Relaxed crystal structures

TlAuPSe3 (C2/m), relaxed in PBE:
{"group": "C2/m", "cell": {"a": 12.551, "b": 7.371, "c": 8.456, "beta": 119.72}, "sites": [["Tl", "4i", 0.2146, 0, 0.7789], ["Au", "4g", 0, 0.2694, 0], ["P", "4i", 0.4664, 0, 0.347], ["Se", "4i", 0.2671, 0, 0.1956], ["Se", "8j", 0.0578, 0.2478, 0.3211]]}

K2AuP (Cmcm), relaxed in PBE:
{"group": "Cmcm", "cell": {"a": 9.896, "b": 7.398, "c": 6.368}, "sites": [["K", "8g", 0.1736, 0.6454, 0.25], ["Au", "4a", 0, 0, 0], ["P", "4c", 0, 0.2459, 0.25]]}

Rh2PS3 (P21), relaxed in PBE:
{"group": "P2_1", "cell": {"a": 5.726, "b": 5.709, "c": 5.709, "beta": 90}, "sites": [["Rh", "2a", 0.2456, 0.006, 0.008], ["Rh", "2a", 0.7587, 0, 0.5019], ["P", "2a", 0.8635, 0.6152, 0.6083], ["S", "2a", 0.6429, 0.3944, 0.3907], ["S", "2a", 0.136, 0.6172, 0.115], ["S", "2a", 0.367, 0.3875, 0.88]]}

TiIrP (F-43m), relaxed in PBE:
{"group": "F-43m", "cell": {"a": 5.8}, "sites": [["Ti", "4b", 0.5, 0.5, 0.5], ["P", "4a", 0, 0, 0], ["Ir", "4c", 0.25, 0.25, 0.25]]}

RuPS (P21/c), relaxed in PBE:
{"group": "P2_1/c", "cell": {"a": 5.768, "b": 5.792, "c": 5.836, "beta": 110.74}, "sites": [["Ru", "4e", 0.2741, -0.0021, 0.2931], ["S", "4e", 0.3355, 0.3781, 0.1911], ["P", "4e", 0.1501, 0.6228, 0.3732]]}
